Relaxed structures: Cu10Sn3 with Au on 10 of 20 Cu sites and Zn on 3 of 6 Sn sites

The cell and atoms relaxed within their starting symmetry. The learned potential PET-MAD chose the sites of any additives.

The crystal (Au10Cu10Sn3Zn3), relaxed in r2SCAN:
26
Lattice="7.3189 0.0938 0.4882 -3.5821 6.6831 -0.1581 0.5198 0.1048 8.2349" pbc="T T T"
Cu 1.201 6.718 0.496
Cu 1.44 2.219 0.767
Au -0.221 4.483 0.896
Au 3.765 6.665 1.385
Au 3.924 2.324 1.734
Zn 2.342 4.456 1.984
Zn 2.515 0.09 2.214
Zn -0.749 2.204 2.351
Cu 4.8 4.657 2.944
Au 1.503 6.75 3.132
Cu 1.761 2.358 3.367
Au 0.033 4.391 3.683
Au 0.456 0.163 3.993
Au 4.21 2.552 4.538
Cu 2.555 4.637 4.604
Cu 2.96 0.132 4.889
Cu -0.705 2.37 5.124
Sn 5.079 4.828 5.948
Sn 1.745 2.233 6.129
Sn 5.426 0.18 6.205
Cu 0.303 4.542 6.368
Cu 4.302 2.399 7.32
Au -0.751 6.785 7.482
Au 2.746 4.608 7.554
Au -0.52 2.18 7.796
Cu 5.225 4.541 8.572
